Relaxed structures: Pm-3m TmTl(110) on Cmcm NiB(111)

4 cells of TmTl(110) on 5 of NiB(111), with [1-1-1] along [3-1-2]; the film is strained by +2.4% and −1.1% in the plane and −1.1% along its normal. The learned potential PET-MAD placed the film on the substrate, for up to three pairs of terminations. DFT then relaxed up to 6 Å on each side of the interface, with the rest of the substrate held and the rest of the film rigid, and the same atoms of each slab alone.

The interface (60 B, 60 Ni, 20 Tl and 20 Tm atoms), relaxed in r2SCAN+rVV10:
160
Lattice="5.0064 4.0068 0 -9.6409 8.0137 0 0 0 38.4" pbc="T T F"
B 0.738 1.621 7.406
B -6.048 5.628 7.406
B -2.117 5.628 7.406
B 1.814 5.628 7.406
B -4.972 9.634 7.406
Ni -3.121 3.685 7.584
Ni 0.81 3.685 7.584
Ni -5.976 7.692 7.584
Ni -2.045 7.692 7.584
Ni -4.901 11.699 7.584
Ni -1.166 2.09 7.891
B -5.073 4.255 7.852
B -1.143 4.255 7.852
B 2.788 4.255 7.852
Ni -4.021 6.097 7.891
Ni -0.091 6.097 7.891
B -7.928 8.262 7.852
B -3.998 8.262 7.852
Ni -6.877 10.104 7.891
Ni -2.946 10.104 7.891
B -2.059 3.424 9.287
B 1.872 3.424 9.287
B -8.844 7.431 9.287
B -4.914 7.431 9.287
B -0.983 7.431 9.287
Ni 0.803 1.531 9.525
Ni -5.983 5.538 9.525
Ni -2.052 5.538 9.525
Ni 1.878 5.538 9.525
Ni -4.908 9.545 9.525
Ni -4.032 3.932 9.924
Ni -0.102 3.932 9.924
Ni 3.829 3.932 9.924
Ni -6.887 7.939 9.924
Ni -2.957 7.939 9.924
B -1.138 2.07 10.034
B -3.994 6.077 10.034
B -0.063 6.077 10.034
B -6.849 10.083 10.034
B -2.918 10.083 10.034
B -4.927 5.232 11.323
B -0.997 5.232 11.323
B 2.934 5.232 11.323
B -7.782 9.238 11.323
B -3.852 9.238 11.323
Ni -2.062 3.361 11.459
Ni 1.869 3.361 11.459
Ni -8.848 7.368 11.459
Ni -4.917 7.368 11.459
Ni -0.986 7.368 11.459
Ni -0.079 1.735 11.883
Ni -6.865 5.742 11.883
Ni -2.934 5.742 11.883
Ni 0.997 5.742 11.883
Ni -5.789 9.749 11.883
B -4.006 3.881 12.04
B -0.075 3.882 12.04
B 3.856 3.882 12.04
B -6.861 7.888 12.04
B -2.93 7.888 12.04
B -1.001 3.038 13.31
B 2.93 3.038 13.31
B -7.787 7.044 13.31
B -3.856 7.044 13.31
B 0.075 7.044 13.31
Ni -4.927 5.184 13.467
Ni -0.997 5.184 13.467
Ni 2.934 5.184 13.467
Ni -7.782 9.191 13.467
Ni -3.852 9.191 13.467
Ni -2.938 3.55 13.878
Ni 0.995 3.551 13.868
Ni -5.792 7.559 13.888
Ni -1.866 7.562 13.899
Ni -4.72 11.565 13.864
B -0.068 1.698 14.03
B -2.932 5.707 14.035
B 1.006 5.706 14.028
B -5.784 9.707 14.041
B -1.851 9.704 14.041
B -1.005 0.846 15.273
B -3.853 4.842 15.292
B 0.077 4.842 15.268
B -6.71 8.858 15.323
B -2.783 8.86 15.335
Ni -7.775 6.998 15.43
Ni -0.988 2.984 15.461
Ni 2.93 2.987 15.456
Ni -3.848 6.998 15.475
Ni 0.091 6.994 15.458
Ni 1.001 1.371 15.871
Ni -5.804 5.374 15.885
Ni -1.866 5.388 15.862
Ni 2.066 5.385 15.854
Ni -4.713 9.382 15.884
B 0.992 3.501 16.05
B -4.737 11.524 16.02
B -2.942 3.498 16.073
B -5.8 7.519 16.082
B -1.88 7.52 16.104
Ni 0.12 4.86 17.348
Ni -0.987 0.884 17.385
B 0.083 2.691 17.448
Ni -3.843 4.839 17.387
B -6.666 6.689 17.419
B -5.643 10.728 17.395
B -2.762 6.69 17.464
B 1.198 6.672 17.484
Ni -6.692 8.87 17.484
Ni -2.734 8.877 17.501
Ni -1.833 3.304 17.838
Ni -0.749 7.236 17.815
Ni -8.632 7.266 17.765
Ni 2.049 3.247 17.87
Ni -4.693 7.31 17.884
B -1.752 5.349 18.02
B -4.675 9.431 18.035
B 0.983 1.284 18.06
B 2.162 5.323 18.136
B -5.682 5.37 18.146
Tm 4.078 3.801 19.832
Tm 0.206 4.833 19.928
Tm -3.435 5.687 19.918
Tm -6.921 6.94 19.931
Tl -4.293 8.727 20.331
Tl 1.58 1.918 20.383
Tl -2.228 2.719 20.422
Tl -0.969 7.857 20.377
Tm -0.322 2.271 22.817
Tl 2.169 4.299 22.764
Tl -1.547 5.244 22.792
Tl -5.193 6.29 22.796
Tl -8.75 7.348 22.778
Tm 0.938 7.281 22.823
Tm -6.231 9.355 22.774
Tm -2.684 8.277 22.855
Tl 1.484 1.79 25.409
Tl -2.178 2.791 25.409
Tm 3.987 3.793 25.409
Tm 0.325 4.795 25.409
Tm -3.336 5.796 25.409
Tm -6.998 6.798 25.409
Tl -0.833 7.8 25.409
Tl -4.495 8.801 25.409
Tm -0.348 2.292 28.056
Tl 2.155 4.301 28.075
Tl -1.507 5.303 28.075
Tl -5.169 6.304 28.075
Tm 0.997 7.301 28.056
Tm -2.665 8.302 28.056
Tm -6.327 9.304 28.056
Tl -3.824 11.313 28.075
Tl 1.479 1.792 30.828
Tl -2.183 2.794 30.828
Tm 3.98 3.799 30.762
Tm 0.318 4.801 30.762
Tm -3.344 5.802 30.762
Tm -7.006 6.804 30.762
Tl -0.838 7.802 30.828
Tl -4.5 8.804 30.828

The strained slab of Pm-3m TmTl(110) alone (20 Tl and 20 Tm atoms), relaxed in r2SCAN+rVV10:
40
Lattice="5.0064 4.0068 0 -9.6409 8.0137 0 0 0 25.6" pbc="T T F"
Tl 1.476 1.821 7.516
Tl -2.182 2.81 7.516
Tl -0.841 7.831 7.521
Tl -4.505 8.816 7.516
Tm 3.974 3.792 7.684
Tm 0.314 4.82 7.696
Tm -3.35 5.795 7.683
Tm -7.016 6.821 7.697
Tm -0.349 2.225 10.301
Tl 2.142 4.239 10.282
Tl -1.509 5.237 10.281
Tl -5.178 6.247 10.281
Tm 0.999 7.258 10.304
Tm -2.661 8.238 10.303
Tm -6.324 9.262 10.302
Tl -3.826 11.249 10.283
Tl 1.48 1.737 12.889
Tl -2.182 2.738 12.889
Tm 3.983 3.74 12.889
Tm 0.321 4.742 12.889
Tm -3.34 5.743 12.889
Tm -7.002 6.745 12.889
Tl -0.837 7.747 12.889
Tl -4.499 8.749 12.889
Tm -0.352 2.239 15.536
Tm 0.993 7.248 15.536
Tm -2.669 8.249 15.536
Tm -6.331 9.251 15.536
Tl 2.151 4.248 15.555
Tl -1.511 5.25 15.555
Tl -5.172 6.251 15.555
Tl -3.828 11.26 15.555
Tm 3.976 3.746 18.242
Tm 0.314 4.748 18.242
Tm -3.348 5.749 18.242
Tm -7.009 6.751 18.242
Tl 1.475 1.739 18.308
Tl -2.186 2.741 18.308
Tl -0.842 7.75 18.308
Tl -4.504 8.751 18.308
